Relaxed crystal structures

Mg16Co15SnGe16 (I-42m), relaxed in r2SCAN:
{"group": "I-42m", "cell": {"a": 11.032, "c": 12.359}, "sites": [["Mg", "8i", 0.1252, 0.1252, 0.1511], ["Mg", "8i", 0.1322, 0.1322, 0.6709], ["Mg", "16j", 0.1184, 0.3765, 0.8415], ["Co", "2a", 0, 0, 0], ["Co", "4c", 0, 0.5, 0], ["Co", "8f", 0.2513, 0, 0], ["Co", "8g", 0.2403, 0, 0.5], ["Co", "8i", 0.2482, 0.2482, 0.4992], ["Sn", "2b", 0, 0, 0.5], ["Ge", "8i", 0.1262, 0.1262, 0.8919], ["Ge", "8i", 0.1374, 0.1374, 0.3672], ["Ge", "16j", 0.1232, 0.3731, 0.6085]]}

Mg16MnCo15Ge16 (I-42m), relaxed in r2SCAN:
{"group": "I-42m", "cell": {"a": 10.943, "c": 12.284}, "sites": [["Mg", "8i", 0.1259, 0.1259, 0.3435], ["Mg", "8i", 0.1266, 0.1266, 0.8357], ["Mg", "16j", 0.124, 0.375, 0.6595], ["Mn", "2a", 0, 0, 0], ["Co", "2b", 0, 0, 0.5], ["Co", "4c", 0, 0.5, 0], ["Co", "8f", 0.2467, 0, 0], ["Co", "8g", 0.2511, 0, 0.5], ["Co", "8i", 0.2488, 0.2488, 0.9997], ["Ge", "8i", 0.1256, 0.1256, 0.61], ["Ge", "8i", 0.1279, 0.1279, 0.1203], ["Ge", "16j", 0.1236, 0.3743, 0.8895]]}

Mg16Co15PdGe16 (I-42m), relaxed in r2SCAN:
{"group": "I-42m", "cell": {"a": 11.006, "c": 12.213}, "sites": [["Mg", "8i", 0.1254, 0.1254, 0.1571], ["Mg", "8i", 0.1259, 0.1259, 0.6606], ["Mg", "16j", 0.1222, 0.3751, 0.8408], ["Co", "2a", 0, 0, 0], ["Co", "4c", 0, 0.5, 0], ["Co", "8f", 0.2496, 0, 0], ["Co", "8g", 0.2498, 0, 0.5], ["Co", "8i", 0.2495, 0.2495, 0.9995], ["Pd", "2b", 0, 0, 0.5], ["Ge", "8i", 0.1246, 0.1246, 0.8882], ["Ge", "8i", 0.1312, 0.1312, 0.3818], ["Ge", "16j", 0.1244, 0.3749, 0.6109]]}

Mg16Co15SnGe16 (I-42m), relaxed in PBEsol:
{"group": "I-42m", "cell": {"a": 10.941, "c": 12.371}, "sites": [["Mg", "8i", 0.1256, 0.1256, 0.1526], ["Mg", "8i", 0.1305, 0.1305, 0.6721], ["Mg", "16j", 0.1179, 0.3763, 0.8392], ["Co", "2a", 0, 0, 0], ["Co", "4c", 0, 0.5, 0], ["Co", "8f", 0.2523, 0, 0], ["Co", "8g", 0.2403, 0, 0.5], ["Co", "8i", 0.2473, 0.2473, 0.4988], ["Sn", "2b", 0, 0, 0.5], ["Ge", "8i", 0.1264, 0.1264, 0.8925], ["Ge", "8i", 0.1373, 0.1373, 0.3683], ["Ge", "16j", 0.1223, 0.3719, 0.6077]]}

Mg16Co15InGe16 (I-42m), relaxed in r2SCAN:
{"group": "I-42m", "cell": {"a": 11.033, "c": 12.34}, "sites": [["Mg", "8i", 0.1255, 0.1255, 0.1524], ["Mg", "8i", 0.1315, 0.1315, 0.6694], ["Mg", "16j", 0.1196, 0.3763, 0.8414], ["Co", "2a", 0, 0, 0], ["Co", "4c", 0, 0.5, 0], ["Co", "8f", 0.251, 0, 0], ["Co", "8g", 0.2431, 0, 0.5], ["Co", "8i", 0.2487, 0.2487, 0.4994], ["In", "2b", 0, 0, 0.5], ["Ge", "8i", 0.1259, 0.1259, 0.8916], ["Ge", "8i", 0.1363, 0.1363, 0.3694], ["Ge", "16j", 0.1234, 0.3737, 0.6088]]}

Mg16Co15PbGe16 (I-42m), relaxed in r2SCAN:
{"group": "I-42m", "cell": {"a": 11.074, "c": 12.359}, "sites": [["Mg", "8i", 0.1251, 0.1251, 0.1507], ["Mg", "8i", 0.1336, 0.1336, 0.6711], ["Mg", "16j", 0.1171, 0.3766, 0.8417], ["Co", "2a", 0, 0, 0], ["Co", "4c", 0, 0.5, 0], ["Co", "8f", 0.2509, 0, 0], ["Co", "8g", 0.2435, 0, 0.5], ["Co", "8i", 0.2486, 0.2486, 0.4992], ["Pb", "2b", 0, 0, 0.5], ["Ge", "8i", 0.126, 0.126, 0.8919], ["Ge", "8i", 0.1406, 0.1406, 0.3659], ["Ge", "16j", 0.1235, 0.3736, 0.6084]]}

Mg16Co15Ge16As (I-42m), relaxed in r2SCAN:
{"group": "I-42m", "cell": {"a": 10.989, "c": 12.345}, "sites": [["Mg", "8i", 0.1255, 0.1255, 0.1507], ["Mg", "8i", 0.1272, 0.1272, 0.6695], ["Mg", "16j", 0.1182, 0.3759, 0.841], ["Co", "2a", 0, 0, 0], ["Co", "4c", 0, 0.5, 0], ["Co", "8f", 0.252, 0, 0], ["Co", "8g", 0.2338, 0, 0.5], ["Co", "8i", 0.2468, 0.2468, 0.4985], ["Ge", "8i", 0.1263, 0.1263, 0.8917], ["Ge", "8i", 0.1357, 0.1357, 0.3676], ["Ge", "16j", 0.1222, 0.3713, 0.6082], ["As", "2b", 0, 0, 0.5]]}

Mg16Co15PtGe16 (I-42m), relaxed in r2SCAN:
{"group": "I-42m", "cell": {"a": 10.968, "c": 12.274}, "sites": [["Mg", "8i", 0.1251, 0.1251, 0.1574], ["Mg", "8i", 0.1262, 0.1262, 0.6611], ["Mg", "16j", 0.1216, 0.3753, 0.8406], ["Co", "2a", 0, 0, 0], ["Co", "4c", 0, 0.5, 0], ["Co", "8f", 0.2499, 0, 0], ["Co", "8g", 0.25, 0, 0.5], ["Co", "8i", 0.2494, 0.2494, 0.9996], ["Pt", "2b", 0, 0, 0.5], ["Ge", "8i", 0.1248, 0.1248, 0.8876], ["Ge", "8i", 0.1319, 0.1319, 0.3812], ["Ge", "16j", 0.125, 0.3743, 0.6119]]}

Mg16FeCo15Ge16 (I-42m), relaxed in r2SCAN:
{"group": "I-42m", "cell": {"a": 10.926, "c": 12.27}, "sites": [["Mg", "8i", 0.1252, 0.1252, 0.3427], ["Mg", "8i", 0.1263, 0.1263, 0.837], ["Mg", "16j", 0.1244, 0.3749, 0.6594], ["Fe", "2a", 0, 0, 0], ["Co", "2b", 0, 0, 0.5], ["Co", "4c", 0, 0.5, 0], ["Co", "8f", 0.2477, 0, 0], ["Co", "8g", 0.2508, 0, 0.5], ["Co", "8i", 0.249, 0.249, 0.9996], ["Ge", "8i", 0.1262, 0.1262, 0.1174], ["Ge", "8i", 0.1255, 0.1255, 0.6107], ["Ge", "16j", 0.1242, 0.3747, 0.8886]]}
